Relaxed structures from a DFT study of the etch step Br2(g) → 2 Br (each on 1 Ge) (Br2 breaking its Br-Br bond) on bare Ge(100), with buckled dimers (p(2×2))

They can include metastable forms, forms that only their symmetry keeps from distorting, and reference structures, such as a clean host or a free molecule. Many lattices were held, and may come from another functional. Learned potentials proposed many of the starting structures, and made any amorphous part.

A slab (2 Br, 56 Ge and 16 H atoms), relaxed in r2SCAN+rVV10 with the first 32 atoms held:
74
Lattice="11.3135 0 0 0 11.3135 0 0 0 27.5" pbc="T T F"
H 3.683 0.842 6.007
H 9.322 0.855 6
H 4.815 1.974 6.007
H 10.459 1.992 6
H 0.855 3.665 6
H 6.498 3.683 6.007
H 1.992 4.802 6
H 7.63 4.815 6.007
H 3.665 6.511 6
H 9.34 6.498 6.007
H 4.802 7.649 6
H 10.472 7.63 6.007
H 0.842 9.34 6.007
H 6.511 9.322 6
H 1.974 10.472 6.007
H 7.649 10.459 6
Ge 2.828 0 6.938
Ge 8.485 0 6.938
Ge 0 2.828 6.938
Ge 5.657 2.828 6.938
Ge 2.828 5.657 6.938
Ge 8.485 5.657 6.938
Ge 0 8.485 6.938
Ge 5.657 8.485 6.938
Ge 1.414 1.414 8.352
Ge 7.071 1.414 8.352
Ge 4.243 4.243 8.352
Ge 9.899 4.243 8.352
Ge 1.414 7.071 8.352
Ge 7.071 7.071 8.352
Ge 4.243 9.899 8.352
Ge 9.899 9.899 8.352
Ge 11.3 0.004 9.759
Ge 8.526 2.793 9.765
Ge 2.79 2.867 9.77
Ge 0.02 5.637 9.762
Ge 5.653 5.671 9.759
Ge 2.865 8.444 9.765
Ge 8.441 8.529 9.761
Ge 5.658 11.312 9.773
Ge 4.215 1.44 11.118
Ge 7.077 4.219 11.097
Ge 9.883 7.086 11.074
Ge 1.441 9.894 11.097
Ge 9.92 1.393 11.255
Ge 1.402 4.256 11.277
Ge 4.264 7.049 11.255
Ge 7.051 9.917 11.268
Ge 5.685 2.816 12.502
Ge 8.492 5.668 12.473
Ge 11.303 8.479 12.469
Ge 2.842 11.284 12.508
Ge 8.449 0.046 12.719
Ge 0.02 2.789 12.725
Ge 2.872 5.635 12.726
Ge 5.612 8.518 12.721
Ge 9.725 4.138 14.043
Ge 7.078 7.018 14.032
Ge 1.521 7.245 14.039
Ge 9.957 9.899 14.024
Ge 1.615 1.472 14.102
Ge 7.039 1.546 14.09
Ge 4.197 4.045 14.103
Ge 4.113 9.928 14.095
Ge 10.803 6.17 14.806
Ge 6.346 4.856 14.899
Ge 0.804 10.638 14.894
Ge 5.085 0.572 15.235
Ge 9.058 7.921 15.165
Ge 8.07 3.197 15.706
Ge 2.452 8.901 15.709
Ge 3.291 2.371 15.771
Br 5.887 11.092 17.311
Br 8.866 8.116 17.483

A slab (2 Br, 56 Ge and 16 H atoms), relaxed in r2SCAN+rVV10 with the first 32 atoms held:
74
Lattice="11.3135 0 0 0 11.3135 0 0 0 27.5" pbc="T T F"
H 3.683 0.842 6.007
H 9.322 0.855 6
H 4.815 1.974 6.007
H 10.459 1.992 6
H 0.855 3.665 6
H 6.498 3.683 6.007
H 1.992 4.802 6
H 7.63 4.815 6.007
H 3.665 6.511 6
H 9.34 6.498 6.007
H 4.802 7.649 6
H 10.472 7.63 6.007
H 0.842 9.34 6.007
H 6.511 9.322 6
H 1.974 10.472 6.007
H 7.649 10.459 6
Ge 2.828 0 6.938
Ge 8.485 0 6.938
Ge 0 2.828 6.938
Ge 5.657 2.828 6.938
Ge 2.828 5.657 6.938
Ge 8.485 5.657 6.938
Ge 0 8.485 6.938
Ge 5.657 8.485 6.938
Ge 1.414 1.414 8.352
Ge 7.071 1.414 8.352
Ge 4.243 4.243 8.352
Ge 9.899 4.243 8.352
Ge 1.414 7.071 8.352
Ge 7.071 7.071 8.352
Ge 4.243 9.899 8.352
Ge 9.899 9.899 8.352
Ge 11.3 0.004 9.76
Ge 8.528 2.791 9.764
Ge 2.791 2.865 9.769
Ge 0.019 5.637 9.762
Ge 5.654 5.67 9.76
Ge 2.865 8.444 9.763
Ge 8.441 8.528 9.762
Ge 5.659 11.312 9.773
Ge 4.217 1.44 11.12
Ge 7.078 4.214 11.096
Ge 9.883 7.084 11.073
Ge 1.44 9.892 11.096
Ge 9.918 1.39 11.257
Ge 1.401 4.253 11.274
Ge 4.264 7.05 11.254
Ge 7.052 9.917 11.269
Ge 5.692 2.809 12.507
Ge 8.499 5.658 12.469
Ge 11.307 8.472 12.465
Ge 2.846 11.279 12.506
Ge 8.45 0.042 12.722
Ge 0.022 2.784 12.723
Ge 2.872 5.631 12.72
Ge 5.612 8.516 12.72
Ge 9.726 4.127 14.045
Ge 7.081 7.009 14.017
Ge 1.515 7.233 14.033
Ge 9.954 9.883 14.019
Ge 1.611 1.459 14.098
Ge 7.039 1.536 14.102
Ge 4.194 4.041 14.099
Ge 4.115 9.924 14.098
Ge 10.806 6.153 14.817
Ge 6.343 4.852 14.891
Ge 0.799 10.624 14.891
Ge 5.075 0.574 15.243
Ge 9.056 7.906 15.161
Ge 8.067 3.197 15.711
Ge 2.449 8.889 15.704
Ge 3.278 2.374 15.767
Br 5.85 11.124 17.339
Br 8.802 8.15 17.466

A slab (2 Br, 56 Ge and 16 H atoms), relaxed in r2SCAN+rVV10 with the first 32 atoms held:
74
Lattice="11.3135 0 0 0 11.3135 0 0 0 27.5" pbc="T T F"
H 3.683 0.842 6.007
H 9.322 0.855 6
H 4.815 1.974 6.007
H 10.459 1.992 6
H 0.855 3.665 6
H 6.498 3.683 6.007
H 1.992 4.802 6
H 7.63 4.815 6.007
H 3.665 6.511 6
H 9.34 6.498 6.007
H 4.802 7.649 6
H 10.472 7.63 6.007
H 0.842 9.34 6.007
H 6.511 9.322 6
H 1.974 10.472 6.007
H 7.649 10.459 6
Ge 2.828 0 6.938
Ge 8.485 0 6.938
Ge 0 2.828 6.938
Ge 5.657 2.828 6.938
Ge 2.828 5.657 6.938
Ge 8.485 5.657 6.938
Ge 0 8.485 6.938
Ge 5.657 8.485 6.938
Ge 1.414 1.414 8.352
Ge 7.071 1.414 8.352
Ge 4.243 4.243 8.352
Ge 9.899 4.243 8.352
Ge 1.414 7.071 8.352
Ge 7.071 7.071 8.352
Ge 4.243 9.899 8.352
Ge 9.899 9.899 8.352
Ge 11.297 0.017 9.763
Ge 8.532 2.782 9.769
Ge 2.789 2.867 9.762
Ge 0.009 5.645 9.759
Ge 5.655 5.658 9.772
Ge 2.866 8.448 9.764
Ge 8.447 8.524 9.762
Ge 5.67 11.303 9.76
Ge 4.227 1.428 11.087
Ge 7.102 4.214 11.109
Ge 9.884 7.086 11.088
Ge 1.428 9.887 11.084
Ge 9.918 1.396 11.285
Ge 1.387 4.255 11.26
Ge 4.26 7.053 11.262
Ge 7.059 9.924 11.262
Ge 2.802 0.029 12.463
Ge 5.65 2.823 12.496
Ge 8.488 5.667 12.5
Ge 11.284 8.512 12.459
Ge 0.01 2.831 12.746
Ge 2.839 5.637 12.71
Ge 5.677 8.473 12.712
Ge 8.484 11.302 12.745
Ge 1.35 7.129 14.005
Ge 4.187 9.963 14.009
Ge 1.579 1.436 14.066
Ge 7.119 1.572 14.096
Ge 4.208 4.095 14.091
Ge 9.742 4.199 14.097
Ge 7.222 7.112 14.098
Ge 9.882 9.737 14.064
Ge 4.96 0.785 14.902
Ge 6.352 4.965 14.871
Ge 10.529 6.358 14.905
Ge 2.242 9.071 15.229
Ge 0.453 10.863 15.182
Ge 3.216 2.425 15.724
Ge 8.046 3.269 15.717
Ge 8.894 8.106 15.724
Br 11.219 0.089 17.391
Br 2.853 8.45 17.397

A slab (2 Br, 56 Ge and 18 H atoms), relaxed in r2SCAN+rVV10 with the first 32 atoms held:
76
Lattice="11.3135 0 0 0 11.3135 0 0 0 27.5" pbc="T T F"
H 3.683 0.842 6.007
H 9.322 0.855 6
H 4.815 1.974 6.007
H 10.459 1.992 6
H 0.855 3.665 6
H 6.498 3.683 6.007
H 1.992 4.802 6
H 7.63 4.815 6.007
H 3.665 6.511 6
H 9.34 6.498 6.007
H 4.802 7.648 6
H 10.472 7.63 6.007
H 0.842 9.34 6.007
H 6.511 9.322 6
H 1.974 10.472 6.007
H 7.648 10.459 6
Ge 2.828 0 6.938
Ge 8.485 0 6.938
Ge 0 2.828 6.938
Ge 5.657 2.828 6.938
Ge 2.828 5.657 6.938
Ge 8.485 5.657 6.938
Ge 0 8.485 6.938
Ge 5.657 8.485 6.938
Ge 1.414 1.414 8.352
Ge 7.071 1.414 8.352
Ge 4.243 4.243 8.352
Ge 9.899 4.243 8.352
Ge 1.414 7.071 8.352
Ge 7.071 7.071 8.352
Ge 4.243 9.899 8.352
Ge 9.899 9.899 8.352
Ge 11.298 0.014 9.756
Ge 8.517 2.796 9.761
Ge 2.794 2.864 9.767
Ge 0.014 5.643 9.765
Ge 5.644 5.672 9.758
Ge 2.861 8.453 9.761
Ge 8.453 8.517 9.768
Ge 5.669 11.301 9.77
Ge 4.229 1.432 11.107
Ge 7.083 4.237 11.088
Ge 9.888 7.082 11.102
Ge 1.422 9.891 11.088
Ge 9.914 1.4 11.255
Ge 1.403 4.253 11.272
Ge 4.257 7.057 11.255
Ge 7.061 9.907 11.273
Ge 5.701 2.811 12.477
Ge 8.517 5.614 12.475
Ge 0.043 8.455 12.473
Ge 2.85 11.274 12.474
Ge 8.474 0.025 12.726
Ge 11.285 2.838 12.725
Ge 2.819 5.684 12.723
Ge 5.633 8.494 12.728
Ge 1.493 1.373 14.023
Ge 4.282 4.162 14.026
Ge 7.145 7.01 14.023
Ge 9.953 9.823 14.022
Ge 7.086 1.57 14.087
Ge 9.757 4.239 14.09
Ge 1.415 7.21 14.086
Ge 4.086 9.885 14.085
Ge 6.434 4.863 14.93
Ge 0.786 10.535 14.927
Ge 5.172 0.484 15.193
Ge 10.875 6.094 15.245
Ge 9.107 7.86 15.234
Ge 3.404 2.25 15.278
Ge 8.131 3.188 15.725
Ge 2.466 8.839 15.722
H 3.027 2.628 16.726
H 11.157 5.812 16.732
Br 5.66 0.004 17.431
Br 8.538 8.428 17.425

A slab (2 Br, 56 Ge and 16 H atoms), relaxed in r2SCAN+rVV10 with the first 32 atoms held:
74
Lattice="11.3135 0 0 0 11.3135 0 0 0 27.5" pbc="T T F"
H 3.683 0.842 6.007
H 9.322 0.855 6
H 4.815 1.974 6.007
H 10.459 1.992 6
H 0.855 3.665 6
H 6.498 3.683 6.007
H 1.992 4.802 6
H 7.63 4.815 6.007
H 3.665 6.511 6
H 9.34 6.498 6.007
H 4.802 7.648 6
H 10.472 7.63 6.007
H 0.842 9.34 6.007
H 6.511 9.322 6
H 1.974 10.472 6.007
H 7.648 10.459 6
Ge 2.828 0 6.938
Ge 8.485 0 6.938
Ge 0 2.828 6.938
Ge 5.657 2.828 6.938
Ge 2.828 5.657 6.938
Ge 8.485 5.657 6.938
Ge 0 8.485 6.938
Ge 5.657 8.485 6.938
Ge 1.414 1.414 8.352
Ge 7.071 1.414 8.352
Ge 4.243 4.243 8.352
Ge 9.899 4.243 8.352
Ge 1.414 7.071 8.352
Ge 7.071 7.071 8.352
Ge 4.243 9.899 8.352
Ge 9.899 9.899 8.352
Ge 11.302 0.011 9.759
Ge 8.516 2.796 9.764
Ge 2.794 2.863 9.768
Ge 0.018 5.639 9.766
Ge 5.645 5.668 9.759
Ge 2.861 8.453 9.764
Ge 8.452 8.519 9.766
Ge 5.671 11.299 9.768
Ge 4.228 1.428 11.103
Ge 7.077 4.232 11.099
Ge 9.888 7.08 11.095
Ge 1.423 9.891 11.099
Ge 9.915 1.398 11.251
Ge 1.405 4.251 11.275
Ge 4.259 7.056 11.251
Ge 7.062 9.908 11.271
Ge 5.7 2.783 12.486
Ge 8.51 5.633 12.479
Ge 0.023 8.458 12.479
Ge 2.871 11.27 12.484
Ge 8.482 0.019 12.722
Ge 11.29 2.832 12.726
Ge 2.826 5.679 12.726
Ge 5.637 8.489 12.723
Ge 1.505 1.387 14.033
Ge 4.274 4.154 14.034
Ge 7.14 7.022 14.037
Ge 9.949 9.829 14.035
Ge 7.1 1.555 14.089
Ge 9.757 4.229 14.079
Ge 1.429 7.213 14.078
Ge 4.103 9.874 14.086
Ge 6.433 4.864 14.909
Ge 0.791 10.542 14.909
Ge 5.199 0.459 15.205
Ge 10.895 6.075 15.249
Ge 9.12 7.851 15.237
Ge 3.409 2.249 15.323
Ge 8.128 3.19 15.714
Ge 2.468 8.845 15.713
Br 8.566 8.406 17.438
Br 5.721 11.241 17.422

A slab (2 Br, 56 Ge and 16 H atoms), relaxed in r2SCAN+rVV10 with the first 32 atoms held:
74
Lattice="11.3135 0 0 0 11.3135 0 0 0 27.5" pbc="T T F"
H 3.683 0.842 6.007
H 9.322 0.855 6
H 4.815 1.974 6.007
H 10.459 1.992 6
H 0.855 3.665 6
H 6.498 3.683 6.007
H 1.992 4.802 6
H 7.63 4.815 6.007
H 3.665 6.511 6
H 9.34 6.498 6.007
H 4.802 7.649 6
H 10.472 7.63 6.007
H 0.842 9.34 6.007
H 6.511 9.322 6
H 1.974 10.472 6.007
H 7.649 10.459 6
Ge 2.828 0 6.938
Ge 8.485 0 6.938
Ge 0 2.828 6.938
Ge 5.657 2.828 6.938
Ge 2.828 5.657 6.938
Ge 8.485 5.657 6.938
Ge 0 8.485 6.938
Ge 5.657 8.485 6.938
Ge 1.414 1.414 8.352
Ge 7.071 1.414 8.352
Ge 4.243 4.243 8.352
Ge 9.899 4.243 8.352
Ge 1.414 7.071 8.352
Ge 7.071 7.071 8.352
Ge 4.243 9.899 8.352
Ge 9.899 9.899 8.352
Ge 11.304 0.002 9.765
Ge 8.53 2.784 9.761
Ge 2.788 2.868 9.772
Ge 0.017 5.637 9.762
Ge 5.652 5.667 9.763
Ge 2.864 8.443 9.762
Ge 8.443 8.527 9.765
Ge 5.666 11.31 9.764
Ge 4.227 1.435 11.105
Ge 7.093 4.217 11.089
Ge 9.896 7.092 11.081
Ge 1.445 9.884 11.103
Ge 9.916 1.392 11.262
Ge 1.388 4.254 11.281
Ge 4.256 7.05 11.254
Ge 7.048 9.921 11.267
Ge 2.823 0.02 12.489
Ge 5.665 2.84 12.504
Ge 8.499 5.662 12.465
Ge 11.287 8.498 12.486
Ge 8.459 0.024 12.728
Ge 0.014 2.786 12.739
Ge 2.828 5.667 12.725
Ge 5.599 8.527 12.711
Ge 7.065 7.011 13.999
Ge 9.983 9.9 14.033
Ge 1.553 1.376 14.065
Ge 7.081 1.562 14.111
Ge 4.153 4.074 14.088
Ge 9.723 4.146 14.053
Ge 1.495 7.274 14.07
Ge 4.043 9.872 14.107
Ge 10.778 6.187 14.812
Ge 4.918 0.708 14.865
Ge 6.3 4.875 14.892
Ge 9.017 7.941 15.157
Ge 0.614 10.759 15.277
Ge 3.203 2.377 15.69
Ge 8.053 3.247 15.734
Ge 2.385 8.921 15.792
Br 11.101 0.34 17.301
Br 8.682 8.16 17.458

A slab (2 Br, 56 Ge and 18 H atoms), relaxed in r2SCAN+rVV10 with the first 32 atoms held:
76
Lattice="11.3135 0 0 0 11.3135 0 0 0 27.5" pbc="T T F"
H 3.683 0.842 6.007
H 9.322 0.855 6
H 4.815 1.974 6.007
H 10.459 1.992 6
H 0.855 3.665 6
H 6.498 3.683 6.007
H 1.992 4.802 6
H 7.63 4.815 6.007
H 3.665 6.511 6
H 9.34 6.498 6.007
H 4.802 7.648 6
H 10.472 7.63 6.007
H 0.842 9.34 6.007
H 6.511 9.322 6
H 1.974 10.472 6.007
H 7.648 10.459 6
Ge 2.828 0 6.938
Ge 8.485 0 6.938
Ge 0 2.828 6.938
Ge 5.657 2.828 6.938
Ge 2.828 5.657 6.938
Ge 8.485 5.657 6.938
Ge 0 8.485 6.938
Ge 5.657 8.485 6.938
Ge 1.414 1.414 8.352
Ge 7.071 1.414 8.352
Ge 4.243 4.243 8.352
Ge 9.899 4.243 8.352
Ge 1.414 7.071 8.352
Ge 7.071 7.071 8.352
Ge 4.243 9.899 8.352
Ge 9.899 9.899 8.352
Ge 11.298 0.018 9.764
Ge 8.525 2.788 9.763
Ge 2.791 2.866 9.768
Ge 0.02 5.636 9.761
Ge 5.643 5.665 9.763
Ge 2.855 8.453 9.76
Ge 8.46 8.514 9.765
Ge 5.671 11.307 9.762
Ge 4.235 1.433 11.099
Ge 7.09 4.225 11.09
Ge 9.901 7.079 11.092
Ge 1.423 9.891 11.093
Ge 9.925 1.414 11.276
Ge 1.392 4.247 11.278
Ge 4.239 7.049 11.253
Ge 7.07 9.919 11.254
Ge 2.82 0.021 12.468
Ge 5.664 2.835 12.504
Ge 8.524 5.614 12.457
Ge 0.006 8.484 12.47
Ge 8.475 0.018 12.726
Ge 2.826 5.652 12.735
Ge 5.652 8.486 12.68
Ge 0 2.832 12.769
Ge 7.124 6.99 13.978
Ge 1.331 7.138 14.035
Ge 9.968 9.839 14.013
Ge 4.176 9.94 14.031
Ge 1.582 1.416 14.061
Ge 7.123 1.581 14.108
Ge 4.183 4.079 14.105
Ge 9.751 4.252 14.087
Ge 4.964 0.765 14.903
Ge 6.346 4.873 14.899
Ge 9.025 7.918 15.22
Ge 0.554 10.823 15.225
Ge 10.786 6.133 15.284
Ge 2.29 9.011 15.299
Ge 3.214 2.396 15.721
Ge 8.103 3.257 15.727
H 11.12 5.856 16.76
H 2.675 8.674 16.753
Br 8.255 8.508 17.348
Br 0.019 0.087 17.43

A slab (2 Br, 56 Ge and 16 H atoms), relaxed in r2SCAN+rVV10 with the first 32 atoms held:
74
Lattice="11.3135 0 0 0 11.3135 0 0 0 27.5" pbc="T T F"
H 3.683 0.842 6.007
H 9.322 0.855 6
H 4.815 1.974 6.007
H 10.459 1.992 6
H 0.855 3.665 6
H 6.498 3.683 6.007
H 1.992 4.802 6
H 7.63 4.815 6.007
H 3.665 6.511 6
H 9.34 6.498 6.007
H 4.802 7.648 6
H 10.472 7.63 6.007
H 0.842 9.34 6.007
H 6.511 9.322 6
H 1.974 10.472 6.007
H 7.648 10.459 6
Ge 2.828 0 6.938
Ge 8.485 0 6.938
Ge 0 2.828 6.938
Ge 5.657 2.828 6.938
Ge 2.828 5.657 6.938
Ge 8.485 5.657 6.938
Ge 0 8.485 6.938
Ge 5.657 8.485 6.938
Ge 1.414 1.414 8.352
Ge 7.071 1.414 8.352
Ge 4.243 4.243 8.352
Ge 9.899 4.243 8.352
Ge 1.414 7.071 8.352
Ge 7.071 7.071 8.352
Ge 4.243 9.899 8.352
Ge 9.899 9.899 8.352
Ge 11.303 0.002 9.767
Ge 8.53 2.785 9.759
Ge 2.789 2.869 9.77
Ge 0.017 5.64 9.762
Ge 5.647 5.672 9.759
Ge 2.859 8.446 9.761
Ge 8.444 8.527 9.766
Ge 5.668 11.31 9.764
Ge 4.23 1.435 11.101
Ge 7.089 4.221 11.082
Ge 9.898 7.094 11.083
Ge 1.442 9.883 11.109
Ge 4.253 7.055 11.25
Ge 9.916 1.395 11.262
Ge 1.39 4.256 11.278
Ge 7.051 9.923 11.267
Ge 2.819 0.029 12.489
Ge 5.666 2.844 12.498
Ge 8.499 5.66 12.46
Ge 11.28 8.501 12.497
Ge 8.458 0.029 12.729
Ge 0.012 2.793 12.735
Ge 2.832 5.666 12.723
Ge 5.601 8.526 12.706
Ge 9.722 4.153 14.046
Ge 7.067 7.01 13.993
Ge 9.977 9.908 14.044
Ge 1.548 1.387 14.068
Ge 7.078 1.567 14.107
Ge 4.159 4.076 14.087
Ge 1.499 7.272 14.067
Ge 4.05 9.879 14.097
Ge 10.778 6.196 14.805
Ge 4.915 0.714 14.861
Ge 6.308 4.875 14.897
Ge 9.016 7.94 15.156
Ge 0.62 10.757 15.274
Ge 3.202 2.383 15.691
Ge 8.062 3.245 15.734
Ge 2.388 8.929 15.767
Br 11.165 0.256 17.349
Br 8.693 8.096 17.464
